Relaxed structures from a DFT study of the Σ29 (730)[001] symmetric tilt grain boundary in rock-salt TiN

They can include metastable forms and reference structures, such as a clean host or a free molecule. Learned potentials proposed many of the starting structures, and made any amorphous part.

One form of the boundary (94 N and 94 Ti atoms), relaxed in r2SCAN:
188
Lattice="4.2322 0 0 0 16.1157 0 0 0 27.7329" pbc="T T T"
N 1.058 12.087 0.018
Ti 3.174 12.087 0.018
Ti 1.058 0.68 0.169
N 3.174 0.694 0.241
N 1.058 5.419 0.635
Ti 3.174 5.428 0.607
Ti 1.058 10.171 0.881
N 3.174 10.153 0.915
N 1.058 14.86 1.045
Ti 3.174 14.885 1.079
Ti 1.058 3.449 1.395
N 3.174 3.471 1.401
Ti 3.174 8.176 1.749
N 1.058 8.206 1.773
Ti 1.058 12.917 1.911
N 3.174 12.929 1.957
N 1.058 1.534 2.179
Ti 3.174 1.537 2.187
N 3.174 6.22 2.584
Ti 1.058 6.2 2.693
N 1.058 11.025 2.826
Ti 3.174 11.007 2.884
Ti 1.058 15.698 2.956
N 3.174 15.701 2.973
Ti 3.174 4.221 3.259
N 1.058 4.256 3.361
Ti 1.058 9.101 3.651
N 3.174 9.064 3.709
N 1.058 13.793 3.893
Ti 3.174 13.81 3.885
N 3.174 2.389 4.252
Ti 1.058 2.429 4.362
N 1.058 7.106 4.532
Ti 3.174 7.232 4.458
N 1.058 0.407 4.801
Ti 3.174 0.399 4.77
Ti 1.058 11.872 4.763
N 3.174 11.882 4.812
N 1.058 9.94 5.673
Ti 3.174 9.916 5.758
N 3.174 14.748 5.866
Ti 1.058 14.771 5.92
N 1.058 2.9 6.326
Ti 1.058 7.954 6.316
Ti 3.174 2.898 6.363
N 3.174 7.928 6.355
Ti 3.174 12.77 6.584
N 1.058 12.813 6.729
N 3.174 4.755 7.174
Ti 1.058 4.712 7.319
Ti 1.058 10.956 7.54
N 1.058 15.985 7.548
N 3.174 10.958 7.577
Ti 3.174 16.012 7.587
N 1.058 6.69 8.037
Ti 3.174 6.713 7.983
Ti 1.058 1.858 8.145
N 3.174 1.882 8.23
N 1.058 3.825 9.091
Ti 3.174 3.814 9.14
Ti 1.058 8.457 9.133
N 3.174 8.465 9.102
N 3.174 15.164 9.371
Ti 1.058 15.29 9.445
Ti 3.174 10.487 9.541
N 1.058 10.447 9.651
N 3.174 5.735 10.01
Ti 1.058 5.752 10.018
N 1.058 1.007 10.195
Ti 3.174 1.043 10.252
N 3.174 12.314 10.542
Ti 1.058 12.279 10.644
N 1.058 7.643 10.93
Ti 3.174 7.64 10.947
Ti 1.058 2.949 11.019
N 3.174 2.967 11.078
Ti 3.174 14.258 11.211
N 1.058 14.278 11.319
Ti 1.058 9.595 11.716
N 3.174 9.591 11.724
N 1.058 4.871 11.946
Ti 3.174 4.86 11.993
N 3.174 0.148 12.13
Ti 1.058 0.118 12.154
N 1.058 11.529 12.502
Ti 3.174 11.507 12.508
Ti 1.058 6.827 12.824
N 3.174 6.802 12.858
N 1.058 2.095 12.988
Ti 3.174 2.113 13.022
Ti 1.058 13.486 13.296
N 3.174 13.477 13.268
Ti 3.174 8.738 13.735
N 1.058 8.752 13.662
Ti 1.058 4.029 13.885
N 3.174 4.029 13.885
Ti 3.174 15.435 14.035
N 1.058 15.421 14.107
Ti 1.058 10.688 14.473
N 3.174 10.697 14.502
Ti 3.174 5.945 14.747
N 1.058 5.963 14.781
Ti 1.058 1.231 14.945
N 3.174 1.256 14.912
N 1.058 12.645 15.268
Ti 3.174 12.667 15.262
Ti 1.058 7.94 15.615
N 3.174 7.91 15.639
N 1.058 3.186 15.824
Ti 3.174 3.198 15.777
N 3.174 14.582 16.045
Ti 1.058 14.578 16.053
N 1.058 9.895 16.45
Ti 3.174 9.915 16.559
N 3.174 5.091 16.692
N 1.058 0.415 16.84
Ti 3.174 0.418 16.822
Ti 1.058 5.109 16.75
Ti 1.058 11.895 17.125
N 3.174 11.86 17.228
Ti 3.174 7.015 17.517
N 1.058 7.051 17.575
Ti 1.058 2.306 17.751
N 3.174 2.323 17.759
N 1.058 13.727 18.118
Ti 3.174 13.687 18.228
Ti 1.058 8.883 18.324
N 3.174 9.01 18.398
Ti 3.174 4.244 18.63
Ti 1.058 15.717 18.636
N 1.058 4.233 18.678
N 3.174 15.709 18.667
N 3.174 6.176 19.539
Ti 1.058 6.199 19.624
N 1.058 1.368 19.732
Ti 3.174 1.345 19.787
N 1.058 8.188 20.222
Ti 3.174 8.162 20.183
Ti 1.058 13.218 20.23
N 3.174 13.216 20.193
Ti 1.058 3.346 20.451
N 3.174 3.303 20.596
N 1.058 11.361 21.04
Ti 3.174 11.404 21.185
N 3.174 0.13 21.414
N 1.058 5.158 21.443
Ti 3.174 5.16 21.406
Ti 1.058 0.104 21.453
Ti 1.058 9.403 21.849
N 3.174 9.426 21.904
Ti 3.174 14.257 22.012
N 1.058 14.234 22.097
N 1.058 7.651 22.969
Ti 3.174 7.659 23
Ti 1.058 12.301 23.006
N 3.174 12.291 22.958
N 1.058 0.952 23.238
Ti 3.174 0.825 23.312
Ti 1.058 5.629 23.408
N 3.174 5.669 23.518
N 1.058 10.381 23.877
Ti 3.174 10.364 23.885
Ti 1.058 15.073 24.119
N 3.174 15.109 24.061
N 1.058 3.802 24.408
Ti 3.174 3.837 24.511
Ti 1.058 8.476 24.814
N 3.174 8.473 24.796
N 1.058 13.148 24.944
Ti 3.174 13.167 24.886
Ti 1.058 1.857 25.077
N 3.174 1.838 25.185
N 1.058 6.524 25.591
Ti 3.174 6.52 25.583
N 3.174 11.244 25.812
Ti 1.058 11.256 25.859
N 1.058 15.968 25.997
Ti 3.174 15.998 26.021
Ti 1.058 4.609 26.374
N 3.174 4.587 26.368
N 1.058 9.314 26.724
Ti 3.174 9.289 26.691
Ti 1.058 14.002 26.889
N 3.174 14.021 26.855
N 1.058 2.639 27.134
Ti 3.174 2.63 27.163
N 3.174 7.363 27.529
Ti 1.058 7.377 27.601

One form of the boundary (102 N and 102 Ti atoms), relaxed in r2SCAN:
204
Lattice="4.2322 0 0 0 16.1157 0 0 0 29.9623" pbc="T T T"
Ti 0 3.566 0.329
N 2.116 3.59 0.329
N 0 8.319 0.532
Ti 2.116 8.316 0.528
Ti 0 13.042 0.736
N 2.116 13.039 0.736
N 0 1.635 1.092
Ti 2.116 1.644 1.139
Ti 0 6.364 1.442
N 2.116 6.365 1.396
N 0 11.095 1.568
Ti 2.116 11.1 1.59
Ti 0 15.805 1.828
N 2.116 15.814 1.879
N 0 4.415 2.294
Ti 2.116 4.428 2.309
Ti 0 9.174 2.433
N 2.116 9.151 2.47
N 0 13.863 2.669
Ti 2.116 13.897 2.685
Ti 0 2.442 3.063
N 2.116 2.477 3.097
N 0 7.2 3.343
Ti 2.116 7.181 3.305
Ti 0 11.901 3.48
N 2.116 11.933 3.524
N 0 0.528 3.855
Ti 2.116 0.53 3.853
Ti 0 5.177 4.317
N 2.116 5.238 4.27
N 0 10.003 4.386
Ti 2.116 9.974 4.467
Ti 0 14.704 4.608
N 2.116 14.727 4.617
Ti 2.116 3.21 4.96
N 0 3.249 5.062
Ti 0 8.054 5.09
N 2.116 8.077 5.245
Ti 2.116 12.826 5.409
N 0 12.801 5.451
N 2.116 1.398 6.001
Ti 0 1.438 6.143
N 0 6.219 6.129
Ti 2.116 6.336 6.079
Ti 0 11.022 6.237
N 2.116 10.879 6.306
N 0 15.505 6.487
Ti 2.116 15.494 6.474
N 2.116 13.719 7.496
Ti 0 13.828 7.678
Ti 2.116 11.75 8.048
N 0 1.825 8.129
N 2.116 6.632 8.056
Ti 0 6.677 8.075
N 0 11.734 8.089
Ti 2.116 1.815 8.196
N 0 8.527 8.801
N 2.116 3.652 9.017
Ti 2.116 8.47 8.994
Ti 0 3.61 9.145
N 0 14.919 9.365
Ti 2.116 14.947 9.367
Ti 0 10.45 9.692
N 2.116 10.435 9.718
Ti 2.116 5.523 9.83
N 0 5.633 9.848
Ti 0 0.774 10.022
N 2.116 0.82 10.063
Ti 0 7.578 10.803
N 2.116 7.581 10.758
N 0 12.218 10.751
Ti 2.116 12.206 10.805
N 0 2.789 10.952
Ti 2.116 2.767 10.998
Ti 0 14.137 11.332
N 2.116 14.183 11.318
N 0 9.499 11.665
Ti 2.116 9.515 11.691
Ti 0 4.794 11.804
N 2.116 4.751 11.804
N 0 0.015 12.079
Ti 2.116 0.004 12.063
Ti 0 11.395 12.6
N 2.116 11.41 12.593
N 0 6.702 12.716
Ti 2.116 6.709 12.681
Ti 0 1.967 12.914
N 2.116 1.958 12.933
N 0 13.365 13.349
Ti 2.116 13.389 13.35
Ti 0 8.615 13.603
N 2.116 8.638 13.592
N 0 3.923 13.757
Ti 2.116 3.926 13.759
Ti 0 15.312 14.11
N 2.116 15.324 14.104
N 0 10.564 14.505
Ti 2.116 10.589 14.471
Ti 0 5.839 14.641
N 2.116 5.868 14.626
Ti 2.116 1.144 14.871
N 0 1.153 14.874
N 2.116 12.526 15.31
Ti 0 12.55 15.31
N 0 7.796 15.514
Ti 2.116 7.8 15.509
Ti 0 3.073 15.717
N 2.116 3.077 15.718
N 0 14.481 16.073
Ti 2.116 14.471 16.12
Ti 0 9.751 16.423
N 2.116 9.751 16.377
N 0 5.02 16.549
Ti 2.116 5.016 16.571
Ti 0 0.31 16.809
N 2.116 0.302 16.86
N 0 11.7 17.275
Ti 2.116 11.687 17.291
Ti 0 6.941 17.414
N 2.116 6.965 17.451
N 0 2.253 17.65
Ti 2.116 2.219 17.666
Ti 0 13.673 18.045
N 2.116 13.639 18.078
N 0 8.915 18.324
Ti 2.116 8.935 18.286
Ti 0 4.214 18.461
N 2.116 4.183 18.505
N 0 15.588 18.836
Ti 2.116 15.585 18.834
Ti 0 10.939 19.298
N 2.116 10.877 19.251
N 0 6.113 19.367
Ti 2.116 6.142 19.448
Ti 0 1.412 19.589
N 2.116 1.389 19.598
Ti 2.116 12.906 19.941
N 0 12.867 20.043
Ti 0 8.062 20.071
N 2.116 8.039 20.226
N 0 3.314 20.432
Ti 2.116 3.289 20.39
N 2.116 14.718 20.982
Ti 2.116 9.779 21.061
N 0 9.896 21.11
Ti 0 14.678 21.124
Ti 0 5.094 21.218
N 2.116 5.237 21.287
N 0 0.61 21.468
Ti 2.116 0.621 21.455
N 2.116 2.397 22.477
Ti 0 2.288 22.659
Ti 2.116 4.365 23.03
N 2.116 9.484 23.037
N 0 4.382 23.071
Ti 0 9.439 23.056
N 0 14.291 23.11
Ti 2.116 14.3 23.178
N 0 7.589 23.783
Ti 2.116 7.646 23.975
N 2.116 12.464 23.998
Ti 0 12.506 24.126
N 0 1.197 24.346
Ti 2.116 1.169 24.348
Ti 0 5.666 24.673
N 2.116 5.681 24.699
N 0 10.482 24.829
Ti 2.116 10.593 24.811
Ti 0 15.341 25.003
N 2.116 15.295 25.044
N 0 3.898 25.733
N 2.116 8.534 25.739
Ti 2.116 3.91 25.786
Ti 0 8.537 25.784
N 0 13.326 25.933
Ti 2.116 13.348 25.979
N 2.116 1.933 26.299
Ti 0 1.979 26.313
N 0 6.617 26.646
Ti 2.116 6.6 26.672
Ti 0 11.322 26.785
N 2.116 11.364 26.785
Ti 2.116 16.111 27.044
N 0 16.101 27.06
Ti 0 4.721 27.581
N 2.116 4.706 27.574
N 0 9.414 27.697
Ti 2.116 9.406 27.662
Ti 0 14.148 27.895
N 2.116 14.158 27.915
Ti 2.116 2.727 28.331
N 0 2.751 28.331
Ti 0 7.501 28.584
N 2.116 7.478 28.573
N 0 12.192 28.738
Ti 2.116 12.19 28.74
Ti 0 0.804 29.091
N 2.116 0.792 29.085
Ti 2.116 5.526 29.452
N 0 5.552 29.487
N 2.116 10.248 29.607
Ti 0 10.277 29.623
N 0 14.963 29.855
Ti 2.116 14.972 29.852

One form of the boundary (92 N and 92 Ti atoms), relaxed in r2SCAN:
184
Lattice="4.2322 0 0 0 16.1157 0 0 0 27.4682" pbc="T T T"
Ti 3.174 12.004 -0.001
Ti 1.058 0.609 0.195
N 3.174 0.621 0.25
N 1.058 5.365 0.628
Ti 3.174 5.378 0.583
Ti 1.058 10.08 0.846
N 3.174 10.078 0.904
N 1.058 14.775 1.037
Ti 3.174 14.805 1.057
Ti 1.058 3.407 1.365
N 3.174 3.418 1.393
N 1.058 8.125 1.736
Ti 3.174 8.108 1.718
Ti 1.058 12.84 1.906
N 3.174 12.847 1.939
N 1.058 1.471 2.174
Ti 3.174 1.475 2.179
N 3.174 6.163 2.583
Ti 1.058 6.154 2.707
N 1.058 10.939 2.794
Ti 3.174 10.919 2.855
Ti 1.058 15.602 2.939
N 3.174 15.623 2.947
Ti 3.174 4.156 3.241
N 1.058 4.197 3.341
Ti 1.058 9.034 3.671
N 3.174 8.993 3.693
N 1.058 13.716 3.876
Ti 3.174 13.727 3.867
N 3.174 2.307 4.202
Ti 1.058 2.332 4.28
Ti 3.174 7.175 4.454
N 1.058 7.034 4.553
Ti 3.174 0.32 4.736
Ti 1.058 11.808 4.735
N 1.058 0.326 4.766
N 3.174 11.806 4.786
N 1.058 9.877 5.687
Ti 3.174 9.852 5.739
N 3.174 14.669 5.83
Ti 1.058 14.687 5.892
N 1.058 2.818 6.239
Ti 3.174 2.819 6.286
Ti 1.058 7.865 6.332
N 3.174 7.919 6.408
Ti 3.174 12.703 6.561
N 1.058 12.748 6.744
N 3.174 4.706 6.995
Ti 1.058 4.613 7.169
Ti 1.058 10.924 7.527
N 1.058 15.955 7.47
Ti 3.174 15.976 7.512
N 3.174 10.854 7.553
Ti 3.174 6.5 7.811
N 1.058 6.593 7.869
Ti 1.058 1.805 8.06
N 3.174 1.873 8.141
N 1.058 3.849 8.969
Ti 3.174 3.844 9.023
N 3.174 15.204 9.31
Ti 1.058 15.321 9.376
N 1.058 10.578 9.533
Ti 3.174 10.673 9.559
N 3.174 5.812 9.823
Ti 1.058 5.924 9.836
N 1.058 1.051 10.095
Ti 3.174 1.095 10.14
N 3.174 12.417 10.411
Ti 1.058 12.395 10.562
N 1.058 7.709 10.727
Ti 3.174 7.667 10.824
Ti 1.058 3.007 10.892
N 3.174 3.018 10.95
Ti 3.174 14.311 11.152
N 1.058 14.356 11.247
Ti 1.058 9.573 11.41
N 3.174 9.648 11.48
Ti 3.174 4.936 11.789
N 1.058 4.956 11.772
Ti 1.058 0.197 12.042
N 3.174 0.22 12.028
N 1.058 11.569 12.355
Ti 3.174 11.551 12.363
Ti 1.058 6.882 12.698
N 3.174 6.884 12.655
N 1.058 2.174 12.857
Ti 3.174 2.196 12.9
N 3.174 13.535 13.156
Ti 1.058 13.568 13.208
N 1.058 8.824 13.466
Ti 3.174 8.842 13.51
Ti 1.058 4.112 13.733
N 3.174 4.12 13.723
Ti 3.174 15.506 13.929
N 1.058 15.494 13.984
Ti 1.058 10.738 14.317
N 3.174 10.75 14.363
N 1.058 6.038 14.638
Ti 3.174 6.036 14.58
Ti 1.058 1.311 14.791
N 3.174 1.341 14.771
N 1.058 12.698 15.127
Ti 3.174 12.709 15.099
Ti 1.058 8.007 15.452
N 3.174 7.99 15.47
Ti 3.174 3.276 15.64
N 1.058 3.268 15.673
Ti 1.058 14.641 15.913
N 3.174 14.644 15.908
N 1.058 9.952 16.317
Ti 3.174 9.962 16.441
N 3.174 5.176 16.528
Ti 1.058 5.197 16.589
N 1.058 0.493 16.681
Ti 3.174 0.513 16.674
Ti 1.058 11.96 16.976
N 3.174 11.919 17.075
N 1.058 7.123 17.427
Ti 3.174 7.081 17.405
Ti 1.058 2.389 17.601
N 3.174 2.4 17.61
N 1.058 13.809 17.936
Ti 3.174 13.784 18.014
Ti 1.058 8.941 18.189
N 3.174 9.081 18.287
N 1.058 4.31 18.52
Ti 3.174 4.308 18.469
Ti 1.058 15.795 18.47
N 3.174 15.79 18.5
N 3.174 6.239 19.421
Ti 1.058 6.264 19.473
N 1.058 1.446 19.564
Ti 3.174 1.428 19.626
Ti 1.058 13.296 20.02
N 3.174 13.298 19.973
N 1.058 8.196 20.142
Ti 3.174 8.251 20.067
Ti 1.058 3.413 20.295
N 3.174 3.368 20.478
N 1.058 11.41 20.729
Ti 3.174 11.502 20.903
Ti 1.058 0.139 21.246
N 3.174 0.161 21.205
Ti 3.174 5.192 21.261
N 1.058 5.261 21.287
Ti 1.058 9.616 21.546
N 3.174 9.523 21.603
Ti 3.174 14.311 21.794
N 1.058 14.243 21.875
N 3.174 12.267 22.703
Ti 1.058 12.272 22.757
N 1.058 0.911 23.044
Ti 3.174 0.795 23.11
Ti 1.058 5.443 23.293
N 3.174 5.538 23.268
Ti 3.174 10.192 23.57
N 1.058 10.304 23.557
N 3.174 15.065 23.829
Ti 1.058 15.021 23.874
N 1.058 3.698 24.145
Ti 3.174 3.721 24.296
N 3.174 8.407 24.461
Ti 1.058 8.449 24.558
Ti 3.174 13.108 24.626
N 1.058 13.098 24.684
Ti 1.058 1.804 24.886
N 3.174 1.76 24.981
Ti 3.174 6.543 25.144
N 1.058 6.468 25.214
Ti 1.058 11.18 25.523
N 3.174 11.16 25.506
N 1.058 15.896 25.762
Ti 3.174 15.918 25.777
N 3.174 4.547 26.089
Ti 1.058 4.564 26.097
N 1.058 9.232 26.389
Ti 3.174 9.234 26.432
Ti 1.058 13.92 26.634
N 3.174 13.942 26.591
Ti 3.174 2.548 26.942
N 1.058 2.581 26.89
Ti 1.058 7.273 27.244
N 3.174 7.291 27.2
N 1.058 11.995 27.457

The cleaved cell (94 N and 94 Ti atoms), relaxed in r2SCAN:
188
Lattice="4.2322 0 0 0 16.1157 0 0 0 40.7329" pbc="T T F"
N 1.058 2.944 5.89
Ti 3.174 3.002 6.061
N 3.174 4.788 6.746
Ti 1.058 4.724 6.931
N 1.058 15.976 7.045
Ti 3.174 16.061 7.209
Ti 1.058 1.847 7.623
N 1.058 6.659 7.622
N 3.174 1.853 7.773
Ti 3.174 6.575 7.775
N 3.174 8.536 8.449
Ti 1.058 8.455 8.606
N 1.058 3.815 8.69
Ti 3.174 3.759 8.682
N 3.174 15.184 8.898
Ti 1.058 15.313 8.958
N 1.058 10.421 9.281
Ti 3.174 10.366 9.438
N 3.174 5.727 9.569
Ti 1.058 5.758 9.625
N 1.058 1.008 9.744
Ti 3.174 1.052 9.811
N 3.174 12.313 10.063
Ti 1.058 12.25 10.188
N 1.058 7.666 10.436
Ti 3.174 7.664 10.464
Ti 1.058 2.93 10.602
N 3.174 2.957 10.64
Ti 3.174 14.236 10.74
N 1.058 14.28 10.857
Ti 1.058 9.555 11.301
N 3.174 9.598 11.276
N 1.058 4.861 11.515
Ti 3.174 4.877 11.508
Ti 1.058 0.11 11.703
N 3.174 0.148 11.677
N 1.058 11.527 12.059
Ti 3.174 11.543 12.076
Ti 1.058 6.822 12.35
N 3.174 6.806 12.389
N 1.058 2.089 12.546
Ti 3.174 2.112 12.593
Ti 1.058 13.501 12.845
N 3.174 13.488 12.808
N 1.058 8.751 13.223
Ti 3.174 8.762 13.223
Ti 1.058 4.034 13.436
N 3.174 4.041 13.418
Ti 3.174 15.437 13.589
N 1.058 15.424 13.658
Ti 1.058 10.699 14.056
N 3.174 10.703 14.06
Ti 3.174 5.938 14.308
N 1.058 5.974 14.316
Ti 1.058 1.236 14.477
N 3.174 1.257 14.469
N 1.058 12.655 14.816
Ti 3.174 12.675 14.808
Ti 1.058 7.945 15.152
N 3.174 7.922 15.168
Ti 3.174 3.194 15.33
N 1.058 3.191 15.372
Ti 1.058 14.583 15.604
N 3.174 14.587 15.601
N 1.058 9.9 16.006
Ti 3.174 9.922 16.106
N 3.174 5.097 16.233
Ti 1.058 5.124 16.286
N 1.058 0.42 16.389
Ti 3.174 0.429 16.37
Ti 1.058 11.909 16.678
N 3.174 11.866 16.772
Ti 3.174 7.015 17.082
N 1.058 7.056 17.114
Ti 1.058 2.307 17.313
N 3.174 2.328 17.314
N 1.058 13.733 17.67
Ti 3.174 13.699 17.78
Ti 1.058 8.886 17.861
N 3.174 9.009 17.938
N 1.058 4.242 18.219
Ti 3.174 4.255 18.163
Ti 1.058 15.721 18.192
N 3.174 15.718 18.215
N 3.174 6.184 19.085
Ti 1.058 6.207 19.167
Ti 3.174 1.349 19.337
N 1.058 1.378 19.279
Ti 3.174 8.175 19.735
N 3.174 13.223 19.745
N 1.058 8.197 19.765
Ti 1.058 13.231 19.789
Ti 1.058 3.355 20
N 3.174 3.317 20.134
N 1.058 11.375 20.599
Ti 3.174 11.413 20.732
Ti 3.174 5.173 20.943
Ti 1.058 0.117 20.998
N 3.174 0.139 20.968
N 1.058 5.165 20.988
Ti 1.058 9.407 21.396
N 3.174 9.436 21.454
N 1.058 14.242 21.648
Ti 3.174 14.265 21.566
N 1.058 7.66 22.518
Ti 3.174 7.663 22.541
N 3.174 12.3 22.513
Ti 1.058 12.313 22.57
N 1.058 0.951 22.795
Ti 3.174 0.828 22.872
Ti 1.058 5.641 22.953
N 3.174 5.675 23.063
N 1.058 10.386 23.419
Ti 3.174 10.365 23.42
N 3.174 15.114 23.619
Ti 1.058 15.073 23.651
N 1.058 3.808 23.961
Ti 3.174 3.851 24.055
N 3.174 8.478 24.344
Ti 1.058 8.487 24.363
Ti 3.174 13.182 24.447
N 1.058 13.155 24.5
Ti 1.058 1.864 24.627
N 3.174 1.843 24.727
N 1.058 6.53 25.132
Ti 3.174 6.525 25.128
N 3.174 11.249 25.361
Ti 1.058 11.252 25.403
N 1.058 15.98 25.565
Ti 3.174 16.003 25.581
Ti 1.058 4.617 25.925
N 3.174 4.597 25.917
N 1.058 9.314 26.264
Ti 3.174 9.294 26.256
Ti 1.058 13.996 26.425
N 3.174 14.032 26.417
N 1.058 2.645 26.673
Ti 3.174 2.642 26.677
Ti 1.058 7.379 27.144
N 3.174 7.366 27.075
N 1.058 12.099 27.315
Ti 3.174 12.092 27.297
Ti 1.058 0.705 27.509
N 3.174 0.693 27.51
N 1.058 5.43 27.925
Ti 3.174 5.443 27.888
Ti 1.058 10.17 28.14
N 3.174 10.147 28.187
N 1.058 14.864 28.344
Ti 3.174 14.88 28.383
Ti 1.058 3.485 28.657
N 3.174 3.469 28.674
Ti 3.174 8.168 29.03
N 1.058 8.206 29.056
Ti 1.058 12.934 29.225
N 3.174 12.919 29.218
Ti 3.174 1.498 29.432
N 1.058 1.54 29.457
N 3.174 6.222 29.876
Ti 1.058 6.178 29.993
N 1.058 11.015 30.093
Ti 3.174 10.988 30.131
Ti 1.058 15.722 30.268
N 3.174 15.724 30.297
Ti 3.174 4.192 30.545
N 1.058 4.255 30.67
Ti 1.058 9.109 30.922
N 3.174 9.066 30.989
Ti 3.174 13.816 31.108
N 1.058 13.784 31.164
Ti 1.058 2.308 31.295
N 3.174 2.363 31.452
N 1.058 7.126 31.834
Ti 3.174 7.255 31.775
N 3.174 11.873 32.043
Ti 3.174 0.397 32.127
Ti 1.058 11.817 32.051
N 1.058 0.478 32.284
N 1.058 9.911 32.96
Ti 1.058 14.633 32.958
Ti 3.174 9.905 33.11
N 3.174 14.717 33.111
Ti 1.058 8.003 33.524
N 3.174 7.918 33.688
Ti 3.174 12.782 33.801
N 1.058 12.846 33.987
Ti 1.058 11.06 34.672
N 3.174 11.002 34.843
